Relaxed structures: amorphous SiO2/HfO2 with an oxide layer of 75% Mg and 25% Sm

Each slab has the added oxide between SiO2 below and HfO2 above. Learned potentials melted, quenched and relaxed it. DFT then relaxed only its middle, for up to 12 steps.

A slab (Hf24Mg6O105Si24Sm2), relaxed in r2SCAN:
161
Lattice="10.5 0 0 0 10.5 0 0 0 29" pbc="T T F"
O 2.996 5.014 5.388
O 5.246 6.572 5.728
O 5.366 3.873 5.788
Si 4.455 5.193 6.09
O 7.318 8.254 6.323
O 0.257 4.085 6.352
O 7.016 1.911 6.527
Si 1.819 4.564 6.455
O 10.146 8.079 6.677
Si 5.887 7.631 6.813
O 3.101 0.407 6.909
Si 5.922 2.995 7.048
O 2.465 3.141 6.976
O 1.563 6.036 7.119
O 4.772 8.794 7.066
Si 8.675 8.676 7.161
O 8.685 10.321 7.209
O 2.119 8.527 7.495
Si 8.118 1.306 7.561
Si 0.922 7.451 7.558
Si 3.418 9.474 7.642
Si 3.167 1.871 7.657
O 9.255 2.443 7.672
O 4.248 5.209 7.748
O 4.739 2.2 7.805
Si 10.026 3.853 7.805
O 6.521 4.073 8.139
O 9.201 5.213 8.206
O 6.17 6.789 8.186
O 8.483 7.932 8.586
Si 5.619 5.339 8.659
O 7.323 1.287 8.976
O 0.644 3.569 8.959
O 2.486 1.594 9.112
Si 9.276 6.598 9.105
O 0.328 7.123 9.051
O 3.622 9.763 9.244
Si 1.766 2.851 9.891
O 5.102 5.268 10.201
O 2.941 3.842 10.489
Si 7.529 1.584 10.553
O 8.932 6.156 10.602
O 2.682 6.548 10.61
O 9.061 2.183 10.651
Si 3.917 9.811 10.811
Si 3.607 5.351 10.908
O 6.593 2.74 11.086
O 5.319 9.035 11.089
O 3.965 0.863 11.274
O 1.054 2.24 11.268
O 7.361 0.213 11.4
O 7.816 8.17 11.61
O 2.595 9.324 11.63
Mg 1.715 7.632 11.827
Si 10.02 2.508 11.873
Si 6.698 9.306 11.921
Si 8.86 7.027 11.981
Sm 4.723 2.727 12.071
Mg 2.143 0.595 12.378
O 3.947 5.135 12.545
O 10.325 7.483 12.495
O 9.921 3.958 12.613
O 9.745 1.454 13.023
O 8.316 5.997 13.154
O 6.424 9.253 13.48
O 3.032 1.848 13.574
O 2.256 6.902 13.687
Si 9.11 4.755 13.803
O 5.551 1.542 13.883
O 1.101 10.482 13.947
Si 3.244 5.68 14.024
Si 10.228 0.688 14.369
Mg 0.413 7.117 14.385
Si 4.096 1.111 14.52
O 8.098 3.739 14.578
O 2.508 4.327 14.558
O 9.039 10.266 14.847
O 10.219 5.247 14.909
O 3.911 10.078 14.921
Sm 6.933 0.073 15.059
O 4.331 5.796 15.238
Mg 0.917 3.636 15.255
Mg 2.09 9.616 15.367
O 0.002 1.893 15.52
Mg 4.146 3.84 15.582
O 0.562 8.473 15.739
O 4.11 1.957 15.933
Si 7.473 3.568 16.06
O 6.215 4.527 16.307
O 6.896 2.112 16.394
O 8.647 3.849 17.244
O 1.216 0.09 17.294
O 0.941 3.655 17.315
O 6.334 10.401 17.416
Hf 5.053 5.681 17.543
O 9.078 7.057 17.54
O 6.324 7.31 17.478
O 9.164 0.031 17.578
Hf 10.466 1.657 17.612
O 4.007 3.77 17.597
O 1.075 6.858 17.572
O 3.763 7.311 17.564
Hf 10.434 8.729 17.56
O 3.87 0.003 17.695
Hf 5.051 1.675 17.7
Hf 10.35 5.357 17.88
Hf 5.096 8.854 18.053
Hf 7.769 0.074 19.012
Hf 2.515 3.621 19.009
O 6.547 5.248 18.959
Hf 7.715 7.143 19.008
Hf 2.415 0.079 19.056
O 1.355 1.868 19.117
O 6.57 1.941 19.101
Hf 7.704 3.595 19.135
Hf 2.424 7.051 19.076
O 1.301 8.843 19.13
O 9.139 1.952 19.361
O 1.285 5.22 19.369
O 3.856 5.465 19.442
O 6.55 8.889 19.444
O 3.862 1.89 19.451
O 9.087 5.294 19.5
O 9.048 8.831 19.471
O 3.792 8.848 19.601
O 7.961 7.117 21.148
O 2.696 0.128 21.163
O 7.947 0.128 21.152
O 2.697 3.607 21.161
O 7.948 3.606 21.153
O 2.71 7.117 21.158
O 5.236 7.116 21.346
O 10.488 7.115 21.349
O 5.225 0.119 21.358
O 10.477 0.119 21.358
O 5.226 3.612 21.357
O 10.478 3.612 21.359
Hf 4.109 1.866 21.649
Hf 9.361 1.865 21.642
Hf 4.121 5.365 21.64
Hf 9.374 5.363 21.635
Hf 4.121 8.866 21.642
Hf 9.373 8.866 21.634
Hf 1.451 0.116 22.749
Hf 6.704 0.117 22.741
Hf 1.453 3.612 22.748
Hf 6.704 3.612 22.741
Hf 1.459 7.114 22.742
Hf 6.711 7.115 22.734
O 2.747 1.867 23.13
O 7.998 1.867 23.121
O 2.755 5.364 23.112
O 8.006 5.364 23.104
O 2.755 8.868 23.114
O 8.006 8.868 23.103
O 0.303 1.865 23.172
O 5.556 1.867 23.17
O 0.314 5.368 23.166
O 5.566 5.37 23.162
O 0.313 8.862 23.165
O 5.567 8.863 23.164

A slab (Hf24Mg6O105Si24Sm2), relaxed in r2SCAN:
161
Lattice="10.5 0 0 0 10.5 0 0 0 28" pbc="T T F"
O 10.183 8.895 5.094
O 0.717 1.18 5.317
O 10.373 3.712 5.443
O 9.416 6.224 5.365
O 7.665 4.291 5.714
O 4.187 0.811 5.812
Si 0.645 10.102 5.789
O 5.076 3.48 5.857
Si 9.2 7.764 5.86
O 7.568 8.087 5.913
O 2.205 9.547 5.945
O 2.51 2.918 5.994
Si 9.216 4.729 6.019
Si 0.905 2.618 6.12
O 4.89 8.663 6.267
Si 3.995 2.358 6.386
O 5.842 6.102 6.424
Si 6.223 4.49 6.462
Si 3.746 9.859 6.485
Si 6.169 7.696 6.722
O 10.27 10.38 7.122
O 9.73 7.758 7.395
O 9.373 4.705 7.649
O 0.59 2.769 7.739
O 4.166 2.169 8.006
O 6.368 3.982 7.99
Si 9.988 9.17 8.136
O 3.679 10.112 8.105
O 6.127 0.39 8.287
O 6.428 7.874 8.346
Si 10.389 3.931 8.661
Si 4.596 0.791 8.768
O 0.977 9.071 8.756
O 8.571 9.499 8.813
Si 7.605 0.303 9.065
O 8.593 1.578 9.082
O 1.109 4.703 9.398
Si 6.345 4.244 9.572
Si 7.013 7.23 9.787
O 9.398 3.63 9.93
O 4.895 4.895 9.886
O 7.321 5.543 9.912
O 8.571 7.54 10.329
Si 0.78 9.636 10.343
O 10.199 0.311 10.422
O 4.357 0.957 10.353
Si 9.69 1.903 10.421
O 7.061 0.262 10.626
O 6.564 2.956 10.561
O 0.773 2.446 10.806
Si 1.332 3.975 10.876
O 6.06 7.826 10.873
O 2.166 10.162 10.855
O 2.902 3.988 11.214
Mg 9.193 5.221 11.25
Si 4.162 4.979 11.296
O 0.203 8.478 11.358
Si 3.449 0.292 11.536
Si 7.112 1.691 11.514
O 3.612 6.493 11.633
O 8.691 2.02 11.746
Si 9.206 7.985 11.774
O 4.242 9.405 11.938
O 0.587 4.909 11.961
Mg 6.324 9.405 11.971
O 5.108 4.487 12.521
Si 3.994 7.862 12.502
O 8.32 9.162 12.599
O 9.166 6.637 12.656
O 6.372 1.131 12.816
O 3.201 1.249 12.784
Mg 1.863 5.846 13.191
O 5.376 7.803 13.323
O 2.7 7.796 13.472
O 2.914 4.203 14.024
Si 4.572 4.306 14.058
Si 8.567 9.185 14.282
O 10.062 8.65 14.467
Hf 2.854 2.048 14.588
O 4.861 2.8 14.682
Mg 9.451 6.657 14.696
Mg 6.241 1.113 14.786
O 7.589 8.005 14.833
O 5.02 5.603 14.896
O 0.991 6.175 14.925
O 8.146 0.064 15.041
O 1.825 0.24 15.031
Hf 5.598 7.881 15.274
Sm 1.683 8.458 15.34
O 1.135 2.7 15.424
O 5.286 9.82 15.503
O 9.189 4.831 15.56
Hf 0.738 4.546 16.051
O 3.616 7.509 16.549
O 3.228 1.691 16.727
Hf 1.164 0.82 16.827
O 9.523 7.066 16.788
O 6.537 1.356 16.89
O 9.766 1.808 16.95
O 6.493 6.897 16.938
O 6.56 4.213 16.954
Hf 8.344 0.381 17.121
Sm 4.556 5.393 17.129
Mg 4.673 0.295 17.241
O 10.274 9.799 17.24
O 2.476 4.317 17.298
Hf 8.239 5.377 17.268
O 2.359 9.765 17.516
O 10.318 4.596 17.845
O 7.97 9.268 18.24
Hf 6.422 2.831 18.437
Hf 9.852 8.086 18.367
Hf 3.144 8.204 18.444
O 4.94 9.276 18.423
Hf 3.138 2.792 18.506
Hf 6.431 8.014 18.618
Hf 9.78 2.885 18.651
O 1.227 1.848 18.82
O 4.738 3.935 18.8
O 8.107 3.996 18.834
O 1.245 7.375 18.786
O 4.703 1.464 18.972
O 8.204 1.458 18.983
O 4.688 6.781 19.028
O 8.237 6.767 19.016
O 2.967 2.718 20.654
O 6.467 2.715 20.655
O 9.973 2.72 20.656
O 2.966 7.967 20.653
O 6.47 7.964 20.651
O 9.978 7.97 20.654
O 6.467 0.187 20.848
O 6.466 5.437 20.847
O 9.967 5.44 20.847
O 2.968 0.19 20.854
O 9.969 0.19 20.853
O 2.964 5.44 20.851
Hf 1.218 1.305 21.14
Hf 4.717 1.304 21.139
Hf 8.217 1.302 21.14
Hf 1.216 6.557 21.137
Hf 4.715 6.552 21.133
Hf 8.216 6.552 21.135
Hf 2.963 3.967 22.24
Hf 6.464 3.966 22.239
Hf 9.967 3.969 22.24
Hf 2.968 9.216 22.239
Hf 6.467 9.214 22.237
Hf 9.97 9.218 22.241
O 1.217 2.675 22.613
O 4.715 2.671 22.612
O 8.213 2.671 22.611
O 1.217 7.923 22.613
O 4.718 7.919 22.606
O 8.218 7.921 22.606
O 1.213 5.118 22.666
O 4.715 5.112 22.661
O 8.215 5.113 22.662
O 1.219 10.366 22.67
O 4.719 10.361 22.664
O 8.216 10.362 22.665

A slab (Hf24Mg6O105Si24Sm2), relaxed in r2SCAN:
161
Lattice="10.5 0 0 0 10.5 0 0 0 29" pbc="T T F"
O 1.71 0.561 5.465
O 2.025 3.406 5.593
O 9.518 6.581 5.845
O 8.828 3.955 5.904
O 2.77 6.049 5.855
O 10.242 9.147 5.939
O 4.935 7.755 5.968
O 2.35 8.626 5.973
Si 1.447 2 6.186
O 10.325 1.927 6.309
Si 1.227 9.735 6.308
O 7.623 1.511 6.414
Si 3.375 7.465 6.423
O 7.717 8.217 6.52
Si 2.111 4.739 6.569
Si 9.323 7.994 6.627
Si 8.882 2.516 6.681
Si 9.522 5.212 6.688
Si 6.15 8.318 6.939
O 5.924 9.937 7.032
O 0.576 4.932 7.067
Si 6.875 0.625 7.58
O 2.175 1.933 7.643
O 3.033 4.495 7.864
O 1.116 10.161 7.898
O 3.365 7.484 8.049
O 8.635 5.38 8.055
O 9.944 7.774 8.133
O 8.842 2.826 8.279
O 5.944 7.46 8.319
O 8.086 10.448 8.425
O 5.98 1.523 8.572
Si 1.67 0.915 8.796
Si 8.258 4.146 9.03
Si 4.543 7.228 9.138
O 6.67 3.954 9.254
Si 3.456 4.494 9.424
O 3.015 0.138 9.46
Si 0.015 8.024 9.589
Si 5.765 2.679 9.679
O 4.23 3.105 9.665
O 4.491 5.739 9.699
O 1.541 8.433 9.797
O 0.759 1.32 10.025
Si 8.219 10.082 10.021
O 9.674 9.318 10.203
O 4.139 8.284 10.34
Si 2.822 9.294 10.319
O 8.952 4.419 10.462
O 2.262 4.677 10.481
O 10.284 6.721 10.46
O 7.037 9.137 10.564
O 7.693 6.656 11.044
O 8.439 0.809 11.12
O 6.196 2.142 11.135
Si 9.121 5.87 11.19
Sm 0.38 0.076 11.818
Si 7.257 8.05 11.815
O 2.489 9.526 11.887
Si 2.537 4.775 12.114
Si 7.309 1.553 12.15
O 3.851 3.977 12.506
Mg 3.779 7.88 12.516
O 2.499 6.323 12.628
O 5.859 7.737 12.618
O 9.52 5.712 12.72
O 8.471 8.55 12.738
O 1.243 3.976 12.784
O 6.654 0.368 13.041
O 7.972 2.664 13.11
Mg 8.413 4.532 13.783
Mg 9.309 7.287 13.926
O 0.002 0.087 14.025
Mg 4.686 3.5 14.107
Si 0.957 3.763 14.341
O 4.719 1.356 14.479
O 3.748 7.793 14.491
Si 6.061 0.388 14.589
O 7.747 6.281 14.603
Mg 2.035 6.783 14.578
Hf 5.988 7.105 14.657
O 9.884 3.743 14.768
O 5.062 5.353 14.769
O 0.456 8.051 14.751
O 1.487 2.309 14.877
O 5.698 9.356 15.057
Si 0.64 9.609 15.189
Sm 9.22 1.585 15.33
O 1.557 4.959 15.316
O 2.192 9.952 15.536
O 7.153 1.033 15.565
Hf 3.139 1.552 15.831
O 3.867 3.384 15.92
Hf 4.024 8.715 16.284
O 10.239 10.126 16.493
O 5.419 7.253 16.649
Hf 4.201 5.266 16.661
O 2.809 7.048 16.901
O 4.092 0.138 16.994
O 9.943 2.615 17.212
Hf 0.644 4.268 17.213
O 9.812 5.628 17.421
O 5.793 4.737 17.587
O 2.338 1.832 17.704
O 2.542 4.739 17.983
O 8.983 8.284 18.484
Hf 10.071 9.895 18.492
O 4.011 8.713 18.634
O 1.424 8.953 18.699
Hf 2.878 10.47 18.66
Hf 2.53 7.137 18.946
O 8.607 0.626 19.037
Hf 9.32 6.523 19.08
Hf 9.491 2.404 19.188
O 0.637 3.664 19.239
O 7.87 3.461 19.331
Mg 5.672 7.636 19.278
Hf 2.642 3.009 19.361
Hf 6.155 4.375 19.435
O 0.71 0.86 19.619
O 4.361 3.693 19.744
O 7.364 6.197 19.654
O 4.266 6.328 19.664
O 0.744 6.413 19.692
O 3.902 1.111 19.774
O 2.439 2.33 21.332
O 5.94 2.337 21.337
O 9.433 2.334 21.326
O 2.448 7.579 21.328
O 5.955 7.585 21.331
O 9.438 7.58 21.323
O 2.445 5.051 21.528
O 5.944 5.058 21.534
O 9.443 5.052 21.524
O 2.446 10.303 21.52
O 5.945 10.307 21.527
O 9.441 10.306 21.516
Hf 0.692 0.919 21.805
Hf 4.195 0.922 21.818
Hf 7.692 0.926 21.811
Hf 0.694 6.165 21.809
Hf 4.195 6.17 21.817
Hf 7.697 6.173 21.813
Hf 2.44 3.58 22.92
Hf 5.941 3.587 22.924
Hf 9.44 3.581 22.916
Hf 2.446 8.832 22.91
Hf 5.95 8.835 22.916
Hf 9.444 8.834 22.906
O 0.685 2.285 23.281
O 4.187 2.288 23.294
O 7.693 2.292 23.29
O 0.691 4.728 23.343
O 4.189 4.731 23.348
O 7.694 4.735 23.345
O 0.694 7.537 23.276
O 4.2 7.538 23.286
O 7.704 7.541 23.288
O 0.695 9.979 23.331
O 4.195 9.979 23.34
O 7.697 9.985 23.338

A slab (Hf24Mg6O105Si24Sm2), relaxed in r2SCAN:
161
Lattice="10.5 0 0 0 10.5 0 0 0 29" pbc="T T F"
O 8.546 9.016 5.412
O 9.991 1.163 5.609
O 8.214 6.169 5.641
O 1.482 3.083 6.037
O 9.409 3.753 6.054
O 6.736 4.058 6.237
Si 7.879 7.685 6.175
Si 9.007 10.452 6.163
O 2.165 5.665 6.321
O 6.249 7.796 6.33
O 7.59 0.715 6.38
Si 10.462 2.546 6.398
Si 8.198 4.75 6.484
O 3.49 7.952 6.624
O 4.088 3.887 6.658
Si 2.477 4.132 6.805
O 5.176 10.099 6.846
Si 4.969 8.501 7.069
Si 2.273 7.023 7.219
Si 5.566 3.624 7.286
O 0.841 7.789 7.268
Si 6.334 0.602 7.399
O 9.816 9.944 7.488
O 5.664 2.043 7.599
O 8.616 7.689 7.613
O 10.492 2.224 7.98
Si 10.016 8.405 7.989
O 8.33 4.993 8.101
O 2.137 4.033 8.39
O 5.89 4.426 8.685
O 2.608 6.528 8.744
O 4.992 8.235 8.657
O 6.987 0.029 8.764
Si 1.157 2.841 8.92
Si 7.31 4.896 9.365
O 2.146 1.685 9.457
O 10.223 8.579 9.569
O 6.85 6.422 9.779
Si 5.646 7.485 9.968
O 0.309 3.577 10.051
Si 2.788 6.446 10.36
Si 6.963 10.211 10.382
O 7.995 4.239 10.681
O 4.38 6.686 10.667
O 6.332 8.757 10.715
Si 10.009 9.642 10.78
O 8.542 10.303 10.773
O 0.702 0.236 10.948
Si 2.027 1.19 11.005
O 2.2 5.084 11.107
O 1.974 7.641 11.086
O 6.134 0.765 11.338
Si 1.076 3.919 11.428
O 3.446 0.598 11.463
O 1.786 2.533 11.909
O 10.165 8.682 12.078
Si 8.647 4.448 12.195
Si 4.813 0.689 12.365
O 10.283 4.138 12.366
Si 1.173 8.028 12.426
O 8.668 6.018 12.622
O 1.767 9.24 13.244
O 4.96 2.115 13.255
O 7.825 3.589 13.278
O 0.704 6.729 13.287
O 5.986 7.139 13.349
O 4.902 10.011 13.409
Mg 7.317 1.718 13.789
Si 9.691 6.436 13.857
O 8.735 0.376 14.078
Mg 10.126 9.531 14.082
O 3.051 3.858 14.238
Sm 4.856 5.462 14.236
O 9.025 7.81 14.447
Si 3.973 2.555 14.616
O 3.4 7.19 14.606
Hf 6.987 7.814 14.759
O 9.78 5.223 14.899
Sm 3.224 9.571 14.894
O 3.196 1.283 15.124
Mg 1.149 4.284 15.092
Mg 8.152 4.216 15.319
O 6.798 5.921 15.529
Mg 9.263 1.323 15.657
O 7.558 2.324 15.707
O 5.089 3.16 15.676
O 0.773 9.535 15.662
O 0.136 2.76 15.914
O 5.756 8.878 15.937
O 1.659 5.884 16.108
Si 2.993 6.73 16.095
O 4.338 5.914 16.56
O 2.794 8.041 17.118
Hf 6.257 2.557 17.316
O 9.843 0.568 17.378
O 7.643 4.226 17.367
O 7.673 7.622 17.492
O 2.016 0.565 17.607
O 1.974 3.892 17.647
Hf 6.25 5.887 17.583
Hf 0.695 9.396 17.583
O 6.991 0.569 17.668
Hf 0.832 2.218 17.657
O 0.092 7.513 17.808
Mg 0.986 5.758 17.932
Hf 6.255 9.147 17.869
O 4.451 2.027 18.323
O 5.306 4.3 18.402
O 5.304 7.33 18.616
O 4.557 9.629 18.8
Hf 8.586 0.602 19.031
O 9.867 2.493 19.004
Hf 3.429 3.917 18.984
Hf 3.309 0.621 19.105
O 9.961 5.543 19.128
Hf 8.999 7.496 19.051
Hf 3.448 7.773 19.082
Hf 8.615 4.111 19.161
O 9.802 9.419 19.21
O 2.562 5.896 19.341
O 7.335 2.384 19.496
O 7.41 5.855 19.513
O 2.108 9.289 19.527
O 2.179 2.329 19.616
O 7.377 9.348 19.588
O 3.334 0.594 21.194
O 8.586 0.596 21.203
O 3.333 4.098 21.196
O 8.583 4.099 21.203
O 3.335 7.597 21.195
O 8.586 7.595 21.202
O 0.807 0.601 21.394
O 6.059 0.603 21.394
O 0.805 4.101 21.391
O 6.058 4.103 21.394
O 0.808 7.6 21.393
O 6.059 7.603 21.396
Hf 1.921 2.352 21.679
Hf 7.173 2.352 21.686
Hf 1.922 5.851 21.679
Hf 7.173 5.852 21.688
Hf 1.923 9.351 21.68
Hf 7.174 9.352 21.687
Hf 4.585 0.6 22.779
Hf 9.838 0.6 22.786
Hf 4.586 4.101 22.78
Hf 9.838 4.1 22.785
Hf 4.586 7.601 22.781
Hf 9.838 7.6 22.785
O 3.291 2.349 23.15
O 0.484 2.352 23.207
O 5.732 2.351 23.207
O 8.543 2.352 23.159
O 0.486 5.85 23.206
O 3.293 5.852 23.151
O 5.733 5.851 23.208
O 8.543 5.852 23.161
O 3.293 9.349 23.152
O 8.544 9.348 23.16
O 0.485 9.352 23.206
O 5.732 9.353 23.207

A slab (Hf24Mg6O105Si24Sm2), relaxed in r2SCAN:
161
Lattice="10.5 0 0 0 10.5 0 0 0 28" pbc="T T F"
O 1.194 2.421 5.011
O 9.444 0.815 5.37
O 3.773 2.955 5.436
O 1.853 4.984 5.393
O 1.628 7.661 5.488
O 5.391 8.342 5.645
Si 2.246 3.444 5.728
O 3.962 6.274 5.715
O 7.312 9.922 5.669
O 5.031 0.62 5.785
Si 0.433 1.247 5.832
O 1.341 10.381 5.789
O 9.752 8.802 5.959
Si 2.404 6.354 6.083
O 6.418 5.698 6.216
Si 0.856 8.887 6.227
Si 8.786 10.09 6.222
Si 4.861 2.137 6.343
Si 5.823 9.786 6.258
O 6.269 3.005 6.355
Si 5.295 6.881 6.358
Si 6.443 4.4 7.208
O 0.125 1.775 7.336
O 2.088 3.343 7.327
O 2.34 6.485 7.713
O 1.108 8.76 7.824
O 8.699 10.322 7.837
O 4.353 1.982 7.894
O 5.719 9.681 7.887
O 5.27 7.155 7.96
O 5.158 4.375 8.203
O 7.704 4.504 8.239
Si 0.986 2.712 8.316
Si 1.553 7.498 8.726
Si 5.941 8.342 8.816
O 0.121 3.906 8.963
Si 4.735 2.976 9.099
O 0.231 6.673 9.071
O 7.514 8.289 9.11
Si 8.474 9.631 9.29
O 1.61 1.748 9.42
O 5.848 2.147 9.875
Si 7.834 4.514 9.918
Si 0.139 5.26 9.882
O 2.639 7.849 9.857
Mg 4.67 5.625 9.966
O 7.707 0.288 10.104
O 9.755 9.118 10.088
O 3.774 3.691 10.227
O 5.11 8.469 10.174
O 3.249 10.426 10.186
O 8.181 2.967 10.37
O 9.118 5.329 10.453
Si 7.21 1.709 10.643
O 6.499 5.172 10.562
Si 3.611 8.917 10.611
Si 2.035 0.901 10.71
O 1.411 5.201 10.815
O 0.902 0.017 11.383
Si 10.469 9.184 11.582
O 2.539 1.974 11.799
O 4.192 6.102 11.768
Si 3.403 3.332 11.918
O 0.803 7.853 11.905
O 6.988 1.494 12.22
O 3.449 8.705 12.187
Hf 2.155 6.315 12.408
O 4.899 3.005 12.462
O 4.694 0.395 12.733
O 9.353 9.451 12.709
Hf 6.034 5.649 12.867
O 2.708 4.327 12.95
Si 5.626 1.678 13.097
O 7.516 4.361 13.208
O 0.106 5.258 13.309
Mg 9.347 3.673 13.387
Si 3.734 9.791 13.401
O 6.742 7.348 13.63
Mg 8.602 7.939 13.674
O 2.333 10.245 14.002
O 9.923 1.966 14.112
Mg 9.19 0.164 14.31
O 2.49 6.82 14.268
O 5.98 1.738 14.635
O 5.317 5.052 14.551
O 4.446 8.998 14.601
Si 10.335 5.676 14.836
O 9.934 7.251 14.943
Mg 6.907 3.899 15.079
Mg 2.068 8.582 15.106
O 3.363 2.538 15.233
O 8.108 9.118 15.213
Sm 1.3 1.48 15.3
Sm 3.272 4.895 15.446
O 9.101 4.705 15.465
Hf 6.172 8.56 15.466
O 0.093 10.082 15.655
O 1.01 5.227 15.861
Hf 4.627 1.613 16.427
O 6.138 3.122 16.689
O 5.748 7.193 16.738
Hf 9.839 8.534 16.679
O 5.919 10.214 16.775
O 1.497 8.333 16.911
O 3.039 0.323 16.977
O 0.934 2.972 17.16
Hf 10.091 4.539 17.393
O 3.23 5.869 17.632
O 10.117 6.599 17.626
O 3.923 2.795 17.936
O 8.606 9.463 17.905
O 8.474 3.763 18.143
Hf 1.555 6.863 18.41
Hf 6.636 3.35 18.539
Hf 4.845 6.809 18.502
Hf 6.897 10.038 18.536
Hf 2.256 9.858 18.573
Hf 2.17 3.027 18.729
O 3.288 8.169 18.84
O 1.033 4.841 19.013
O 6.326 1.414 19.066
O 5.811 5.082 19.077
O 6.002 8.41 19.139
O 0.723 8.614 19.141
O 1.495 1.249 19.157
O 4.492 3.178 20.754
O 9.742 3.18 20.753
O 4.491 6.681 20.753
O 9.741 6.681 20.752
O 4.491 10.179 20.752
O 9.742 10.182 20.751
O 1.77 3.172 20.949
O 7.02 3.174 20.95
O 1.77 6.671 20.948
O 1.77 10.173 20.948
O 7.02 10.173 20.948
O 7.02 6.672 20.951
Hf 0.656 1.423 21.238
Hf 5.907 1.422 21.236
Hf 0.657 4.922 21.237
Hf 5.907 4.924 21.238
Hf 0.657 8.423 21.235
Hf 5.907 8.423 21.237
Hf 3.243 3.172 22.339
Hf 8.494 3.173 22.338
Hf 3.242 6.672 22.338
Hf 8.493 6.673 22.337
Hf 3.243 10.171 22.337
Hf 8.493 10.172 22.337
O 4.538 1.424 22.709
O 9.789 1.427 22.71
O 4.538 4.927 22.71
O 9.789 4.928 22.707
O 4.538 8.427 22.71
O 9.789 8.428 22.708
O 2.098 1.422 22.763
O 7.348 1.423 22.761
O 2.097 4.921 22.763
O 7.348 4.922 22.765
O 2.097 8.421 22.761
O 7.348 8.422 22.762

A slab (Hf24Mg6O105Si24Sm2), relaxed in r2SCAN:
161
Lattice="10.5 0 0 0 10.5 0 0 0 28" pbc="T T F"
O 4.05 3.231 5.017
O 6.595 4.036 5.09
O 1.349 4.02 5.27
O 7.47 6.649 5.28
O 6.12 1.372 5.427
O 5.039 7.69 5.435
O 3.249 5.728 5.5
Si 5.555 2.891 5.602
O 6.96 9.418 5.637
O 9.084 4.483 5.689
Si 2.902 4.169 5.75
Si 7.578 5.099 5.854
Si 6.583 7.89 5.917
O 8.576 0.774 6.109
Si 0.034 3.964 6.254
Si 3.808 7.034 6.264
Si 7.029 0.372 6.363
O 2.605 8.134 6.374
O 0.008 2.388 6.642
O 0.534 10.145 6.606
Si 9.966 0.881 6.919
O 5.448 2.96 7.208
O 2.979 3.756 7.341
Si 1.488 8.949 7.26
O 0.316 5.029 7.446
O 6.995 5.216 7.39
O 6.71 7.757 7.541
O 4.504 6.445 7.638
O 0.514 7.755 7.816
O 6.599 0.377 7.987
Si 6.077 6.374 8.108
Si 4.164 3.02 8.165
O 2.411 9.719 8.345
O 9.461 0.794 8.448
Si 0.559 6.25 8.457
O 3.743 1.508 8.574
Si 8.008 0.146 9.002
O 8.402 9.025 9.027
O 9.52 6.463 9.18
Si 2.763 0.465 9.337
O 1.734 5.973 9.422
O 4.672 3.822 9.512
O 5.979 6.177 9.688
Si 9.293 7.935 9.754
O 1.453 1.159 9.853
O 7.704 0.568 10.521
Si 5.276 4.957 10.525
O 3.668 10.383 10.571
Mg 1.907 4.753 10.802
O 9.852 8.209 11.161
O 3.85 5.39 11.255
Mg 0.76 1.593 11.489
O 6.46 4.612 11.556
O 3.555 7.983 11.584
Si 3.581 9.561 11.935
O 1.275 3.404 11.994
Si 8.026 1.019 12.091
O 9.43 1.834 12.09
O 1.651 6.165 12.324
Si 3.235 6.577 12.272
O 6.851 2.017 12.556
O 8.997 5.294 12.591
Mg 10.248 6.948 12.59
O 2.083 9.897 12.627
Si 7.343 5.343 12.789
Mg 9.94 3.584 12.893
O 6.884 6.843 12.98
O 4.778 9.857 12.962
O 8.047 10.29 13.17
O 4.632 3.147 13.454
Mg 6.357 8.583 13.562
O 3.874 6.246 13.677
Si 6.149 2.843 13.773
Sm 2.661 4.021 13.84
O 10.423 8.518 13.867
Si 1.2 9.492 13.946
O 7.049 4.22 14.004
O 0.375 0.436 14.272
O 2.606 1.762 14.631
O 0.356 3.12 14.563
Si 1.055 1.776 15.038
Hf 9.024 9.925 15.048
Sm 4.299 0.24 15.082
O 6.183 1.837 15.109
O 5.014 8.518 15.25
O 7.607 8.66 15.208
O 2.172 9.09 15.162
Mg 3.727 6.933 15.439
O 2.23 5.314 15.627
O 8.419 0.689 16.593
O 0.899 1.4 16.578
Hf 6.325 8.347 16.715
O 10.132 9.33 16.672
O 5.237 6.533 16.86
O 5.258 3.56 17.037
O 5.837 10.402 17.025
Hf 6.66 1.82 17.14
O 7.841 3.533 17.143
O 3.206 10.386 17.123
O 7.761 6.816 17.202
O 2.83 7.241 17.174
Hf 1.62 8.982 17.281
Hf 1.565 5.449 17.424
Hf 6.547 5.121 17.54
O 2.196 3.286 17.657
O 10.188 4.955 17.932
O 0.535 7.287 18.016
Si 1.471 1.718 18.097
Hf 9.405 0.07 18.381
O 0.924 10.482 18.505
Hf 9.188 6.92 18.598
O 5.266 1.725 18.735
Hf 4.031 3.411 18.652
Hf 9.111 3.471 18.702
Hf 4.13 6.978 18.717
O 5.445 8.527 18.661
Hf 4.385 10.344 18.693
O 0.065 2.146 18.823
O 8.009 1.63 19.012
O 8.486 8.82 18.983
O 5.272 5.166 19.056
O 2.759 5.31 19.097
O 2.775 1.578 19.168
O 7.978 5.211 19.194
O 2.895 8.739 19.18
O 3.99 3.468 20.811
O 9.239 3.469 20.806
O 3.988 6.966 20.805
O 9.237 6.967 20.799
O 3.993 10.471 20.81
O 9.241 10.472 20.804
O 1.46 3.469 21.005
O 6.709 3.466 21.003
O 1.456 6.969 20.994
O 6.707 6.968 20.993
O 1.463 10.471 21.004
O 6.71 10.467 21.001
Hf 2.576 1.72 21.295
Hf 7.825 1.718 21.288
Hf 2.574 5.22 21.289
Hf 7.823 5.218 21.282
Hf 2.574 8.718 21.286
Hf 7.823 8.717 21.281
Hf 5.237 3.467 22.396
Hf 10.485 3.468 22.394
Hf 5.237 6.966 22.389
Hf 10.485 6.968 22.386
Hf 5.238 10.465 22.395
Hf 10.487 10.467 22.392
O 1.13 1.719 22.818
O 3.939 1.721 22.775
O 6.382 1.715 22.815
O 9.188 1.72 22.766
O 1.129 5.221 22.812
O 3.938 5.221 22.766
O 6.382 5.219 22.81
O 9.186 5.223 22.762
O 1.131 8.715 22.811
O 3.94 8.716 22.761
O 6.383 8.714 22.811
O 9.189 8.719 22.756
